Relaxed structures: Fm-3m NaCl(110) on Pnma LaRhO3(001)

2 cells of NaCl(110) on 1 of LaRhO3(001), with [001] along [100]; the film is strained by +3.0% and +0.4% in the plane and −0.8% along its normal. The learned potential PET-MAD placed the film on the substrate, for up to three pairs of terminations. DFT then relaxed up to 6 Å on each side of the interface, with the rest of the substrate held and the rest of the film rigid, and the same atoms of each slab alone.

The interface (20 Cl, 16 La, 20 Na, 48 O and 16 Rh atoms), relaxed in r2SCAN+rVV10:
120
Lattice="5.7208 0 0 0 7.8813 0 0 0 53.76" pbc="T T F"
O 0.982 4.111 6.717
O 0.984 7.739 6.714
O 2.727 1.978 7.231
La 0.284 1.984 7.533
La 5.539 5.925 7.516
Rh 2.677 0.033 7.731
Rh 2.677 3.927 7.735
O 3.069 5.92 7.933
O 4.553 0.377 8.685
O 4.543 3.576 8.689
O 1.75 0.349 9.447
O 1.717 3.548 9.422
O 0.168 5.913 9.811
La 3.262 1.971 10.284
Rh 5.713 0.002 10.362
Rh 5.709 3.942 10.363
La 2.562 5.909 10.409
O 5.594 1.973 10.927
O 3.999 4.339 11.456
O 4.007 7.477 11.459
O 1.146 4.331 12.055
O 1.146 7.491 12.055
O 2.73 1.97 12.596
La 5.374 5.911 13.05
Rh 2.86 0 13.132
Rh 2.86 3.941 13.132
La 0.347 1.97 13.215
O 2.991 5.911 13.669
O 4.575 0.39 14.21
O 4.575 3.55 14.21
O 1.715 0.39 14.812
O 1.715 3.55 14.812
O 0.131 5.911 15.352
La 3.208 1.97 15.806
Rh 0 0 15.889
Rh 0 3.941 15.889
La 2.513 5.911 15.972
O 5.59 1.97 16.426
O 4.006 4.331 16.967
O 4.006 7.491 16.967
O 1.146 4.331 17.568
O 1.146 7.491 17.568
O 2.73 1.97 18.109
Rh 2.86 0 18.646
Rh 2.86 3.941 18.646
La 5.374 5.911 18.563
La 0.347 1.97 18.729
O 2.991 5.911 19.183
O 4.575 0.39 19.724
O 4.575 3.55 19.724
O 1.715 0.39 20.325
O 1.715 3.55 20.325
O 0.131 5.911 20.866
La 3.208 1.97 21.32
Rh 0 0 21.403
Rh 0 3.941 21.403
La 2.513 5.911 21.486
O 5.59 1.97 21.94
O 4.006 4.331 22.48
O 4.006 7.491 22.48
O 1.156 4.332 23.067
O 1.156 7.491 23.067
O 2.741 1.971 23.633
La 5.399 5.911 24.085
La 0.361 1.971 24.238
Rh 2.849 3.945 24.164
Rh 2.85 7.878 24.164
O 2.991 5.912 24.693
O 4.588 0.362 25.164
O 4.588 3.581 25.165
O 1.643 0.383 25.813
O 1.643 3.56 25.813
O 0.125 5.913 26.413
Rh 5.55 0.03 26.869
La 3.091 1.972 26.867
Rh 5.55 3.914 26.869
La 2.517 5.913 26.964
O 5.422 1.972 27.44
O 3.792 4.139 27.788
O 3.792 7.687 27.788
Cl 1.108 4.057 29.316
Cl 1.108 7.771 29.316
Na 4.194 3.969 29.849
Na 4.193 7.86 29.85
Na 1.132 1.974 31.253
Na 1.153 5.915 31.384
Cl 3.964 1.974 31.574
Cl 3.981 5.915 31.638
Cl 1.106 0.02 33.389
Cl 1.106 3.928 33.389
Na 3.965 0.015 33.5
Na 3.964 3.934 33.5
Na 1.103 1.974 35.402
Cl 3.964 1.974 35.402
Na 1.103 5.915 35.402
Cl 3.964 5.915 35.402
Cl 1.103 0.004 37.349
Na 3.964 0.004 37.349
Cl 1.103 3.945 37.349
Na 3.964 3.945 37.349
Na 1.103 1.974 39.295
Cl 3.964 1.974 39.295
Na 1.103 5.915 39.295
Cl 3.964 5.915 39.295
Cl 1.103 0.004 41.242
Na 3.964 0.004 41.242
Cl 1.103 3.945 41.242
Na 3.964 3.945 41.242
Na 1.099 1.975 43.16
Cl 3.965 1.974 43.203
Na 1.099 5.916 43.16
Cl 3.965 5.914 43.203
Cl 1.104 0.005 45.122
Cl 1.104 3.946 45.122
Na 3.971 0.006 45.21
Na 3.971 3.947 45.21
Na 1.106 1.973 46.911
Na 1.106 5.914 46.911
Cl 3.967 1.975 47.097
Cl 3.967 5.915 47.097

The strained slab of Fm-3m NaCl(110) alone (20 Cl and 20 Na atoms), relaxed in r2SCAN+rVV10:
40
Lattice="5.7208 0 0 0 7.8813 0 0 0 30.72" pbc="T T F"
Cl 1.09 0.005 6.585
Cl 1.09 3.946 6.585
Na 3.947 0.006 6.769
Na 3.947 3.947 6.769
Na 1.09 1.977 8.473
Na 1.09 5.918 8.473
Cl 3.949 1.978 8.559
Cl 3.949 5.919 8.559
Cl 1.089 0.006 10.48
Na 3.951 0.008 10.519
Cl 1.089 3.947 10.48
Na 3.951 3.948 10.519
Na 1.09 1.977 12.439
Cl 3.951 1.977 12.439
Na 1.09 5.918 12.439
Cl 3.951 5.918 12.439
Cl 1.09 0.007 14.386
Na 3.951 0.007 14.386
Cl 1.09 3.947 14.386
Na 3.951 3.947 14.386
Na 1.09 1.977 16.333
Cl 3.951 1.977 16.333
Na 1.09 5.918 16.333
Cl 3.951 5.918 16.333
Cl 1.09 0.007 18.28
Na 3.951 0.007 18.28
Cl 1.09 3.947 18.28
Na 3.951 3.947 18.28
Na 1.086 1.978 20.197
Cl 3.952 1.976 20.241
Na 1.086 5.918 20.197
Cl 3.952 5.917 20.241
Cl 1.091 0.008 22.16
Na 3.958 0.009 22.247
Cl 1.091 3.949 22.16
Na 3.958 3.95 22.247
Na 1.092 1.976 23.949
Na 1.092 5.917 23.949
Cl 3.954 1.977 24.135
Cl 3.954 5.918 24.135
